Relaxed structures from a DFT study of these cases:
- Si vacancy in CaSi (Cmcm)
- Ca on Si's site in CaSi (Cmcm)
- Ca vacancy in CaSi (Cmcm)
- interstitial Ca in CaSi (Cmcm)
- interstitial Si in CaSi (Cmcm)
- Si on Ca's site in CaSi (Cmcm)

They can include metastable forms and reference structures, such as a clean host or a free molecule. Learned potentials proposed many of the starting structures, and made any amorphous part.

A periodic cell (Ca49Si47), relaxed in r2SCAN:
96
Lattice="-9.0873 -10.6957 0 9.0873 -10.6957 0 -9.0873 0 11.703" pbc="T T T"
Ca 0.02 -19.917 0.964
Si -4.549 -16.801 0.973
Si 0.006 -16.801 0.973
Ca -2.272 -14.597 0.998
Ca 2.255 -14.56 0.986
Si -6.833 -11.447 0.981
Si 2.289 -11.447 0.981
Si 6.816 -11.414 0.965
Ca 4.524 -9.222 0.964
Si -4.553 -6.044 0.99
Si 0.01 -6.044 0.99
Ca 2.289 -3.864 0.986
Ca -2.272 -3.813 1.015
Si -2.271 -11.563 1.114
Ca -4.669 -9.166 1.145
Ca 0.126 -9.166 1.145
Si -2.272 -20.652 2.895
Ca -2.272 -17.531 2.932
Si -4.542 -15.341 2.932
Si -0.001 -15.341 2.932
Ca -9.096 -12.175 2.92
Ca -4.525 -12.2 2.946
Ca -0.018 -12.2 2.946
Ca 4.553 -12.174 2.92
Si -6.845 -9.98 2.947
Si -2.271 -9.967 2.929
Si 2.302 -9.98 2.947
Ca -6.825 -6.818 2.941
Ca -2.271 -6.842 2.877
Ca 2.282 -6.818 2.941
Si -4.55 -4.581 2.943
Si 0.007 -4.581 2.943
Si -11.359 -11.402 4.83
Ca -4.532 -19.92 4.869
Si -4.541 -16.791 4.895
Si -0.002 -16.791 4.895
Ca -6.815 -14.565 4.875
Ca -2.271 -14.563 4.863
Si -6.815 -11.453 4.875
Si 2.272 -11.453 4.875
Si -2.272 -11.402 4.92
Ca -9.099 -9.224 4.869
Ca -4.532 -9.224 4.881
Ca -0.012 -9.224 4.881
Si -4.541 -6.095 4.855
Si -0.002 -6.095 4.855
Ca -6.815 -3.87 4.875
Ca -2.272 -3.868 4.887
Ca -6.825 -17.514 6.81
Si -9.088 -15.341 6.818
Si -4.55 -15.277 6.807
Ca -9.105 -12.2 6.804
Ca -4.534 -12.174 6.83
Ca -0.009 -12.174 6.83
Si -11.359 -9.967 6.82
Si -6.785 -9.98 6.803
Si 2.242 -9.98 6.803
Ca -6.805 -6.818 6.81
Ca -2.272 -6.835 6.819
Si -9.08 -4.581 6.807
Si -4.542 -4.645 6.818
Ca -4.526 -1.504 6.804
Ca -2.271 -17.538 6.873
Si -2.272 -9.956 6.855
Si -11.359 -11.562 8.636
Ca -13.756 -9.166 8.606
Ca -8.961 -9.166 8.606
Ca -2.272 -14.508 8.735
Si -9.081 -16.801 8.777
Si -4.553 -16.74 8.76
Ca -11.359 -14.597 8.752
Ca -6.832 -14.56 8.765
Si -6.798 -11.447 8.77
Si -2.272 -11.414 8.785
Ca -4.563 -9.222 8.787
Ca 0.02 -9.222 8.787
Si -4.55 -6.105 8.777
Si -9.077 -6.044 8.76
Ca -6.798 -3.864 8.765
Si -6.833 -0.752 8.77
Ca -11.359 -17.535 10.727
Ca -6.776 -17.542 10.727
Si -9.084 -15.338 10.727
Si -4.575 -15.263 10.727
Ca -13.636 -12.239 10.726
Ca -9.081 -12.239 10.726
Ca -4.548 -12.172 10.727
Si -15.82 -9.981 10.727
Si -6.897 -9.981 10.727
Si -2.271 -9.953 10.727
Ca -11.359 -9.702 10.728
Ca -6.854 -6.846 10.727
Ca -11.359 -6.47 10.727
Si -9.055 -4.567 10.727
Si -4.547 -4.642 10.727
Ca -9.083 -1.476 10.727

A periodic cell (Ca47Si49), relaxed in r2SCAN:
96
Lattice="-9.0873 -10.6957 0 9.0873 -10.6957 0 -9.0873 0 11.703" pbc="T T T"
Ca -2.255 -4.041 0.833
Ca -4.497 -9.174 0.917
Ca -0.086 -9.125 0.851
Ca -0.011 -19.911 0.97
Si -4.521 -16.78 0.973
Si -0.023 -16.777 0.977
Ca -2.278 -14.579 0.983
Ca 2.231 -14.557 0.971
Si -2.282 -11.509 0.997
Si 6.806 -11.453 0.96
Si -6.815 -11.41 0.967
Si 2.257 -11.425 0.971
Ca 4.539 -9.225 0.965
Si -4.616 -6.058 0.971
Si 0.171 -6.093 0.98
Ca 2.313 -3.849 0.99
Si -2.281 -20.66 2.913
Ca -2.277 -17.525 2.94
Si -4.538 -15.319 2.934
Si -0.012 -15.318 2.94
Ca -9.101 -12.173 2.906
Ca -4.553 -12.171 2.926
Ca -0.007 -12.169 2.921
Ca 4.541 -12.181 2.911
Si -2.278 -9.967 2.893
Si 2.255 -9.954 2.906
Si -6.818 -9.949 2.917
Ca -6.831 -6.828 2.916
Ca -2.269 -6.819 2.854
Ca 2.285 -6.843 2.928
Si -4.561 -4.601 2.905
Si -0.01 -4.569 2.904
Ca -0.007 -9.204 4.846
Si -4.547 -6.078 4.844
Si -0.015 -6.08 4.839
Ca -2.276 -3.863 4.837
Ca -4.55 -19.907 4.875
Si -4.547 -16.774 4.893
Si -0.015 -16.776 4.898
Ca -6.831 -14.556 4.858
Ca -2.276 -14.559 4.899
Si -11.367 -11.408 4.875
Si -6.822 -11.417 4.871
Si -2.279 -11.408 4.861
Si 2.265 -11.418 4.866
Ca -9.094 -9.204 4.891
Ca -4.55 -9.21 4.862
Ca -6.831 -3.861 4.879
Ca -6.832 -17.523 6.821
Si -9.099 -15.318 6.797
Si -4.562 -15.296 6.832
Ca -9.094 -12.168 6.816
Ca -4.546 -12.181 6.826
Ca -0.014 -12.173 6.831
Si -11.365 -9.967 6.844
Si -6.832 -9.954 6.831
Si -2.281 -9.964 6.824
Si 2.27 -9.949 6.82
Ca -6.802 -6.843 6.809
Ca -2.276 -6.83 6.798
Si -9.097 -4.569 6.833
Si -4.538 -4.624 6.803
Ca -4.553 -1.476 6.811
Ca -2.27 -17.515 6.883
Si -11.369 -11.509 8.74
Ca -6.774 -3.85 8.747
Si -9.11 -16.777 8.76
Si -4.616 -16.753 8.766
Ca -11.365 -14.579 8.755
Ca -6.857 -14.557 8.766
Si -2.281 -11.453 8.777
Si -6.831 -11.424 8.766
Ca -13.584 -9.173 8.82
Ca -4.549 -9.225 8.772
Ca -0.011 -9.216 8.767
Si -8.916 -6.092 8.757
Si -4.521 -6.084 8.764
Si -6.815 -0.715 8.77
Ca -2.255 -14.736 8.904
Ca -9.174 -9.124 8.886
Ca -11.366 -17.532 10.72
Ca -6.851 -17.506 10.72
Si -9.125 -15.321 10.72
Si -4.642 -15.315 10.72
Ca -13.653 -12.19 10.72
Ca -9.097 -12.181 10.72
Ca -4.555 -12.204 10.72
Si -11.392 -10.13 10.72
Si -6.828 -9.973 10.72
Si -2.28 -9.975 10.72
Si -15.9 -9.941 10.72
Ca -6.81 -6.84 10.72
Si -10.394 -6.592 10.721
Si -8.933 -4.56 10.72
Si -4.526 -4.623 10.72
Ca -9.09 -1.468 10.72
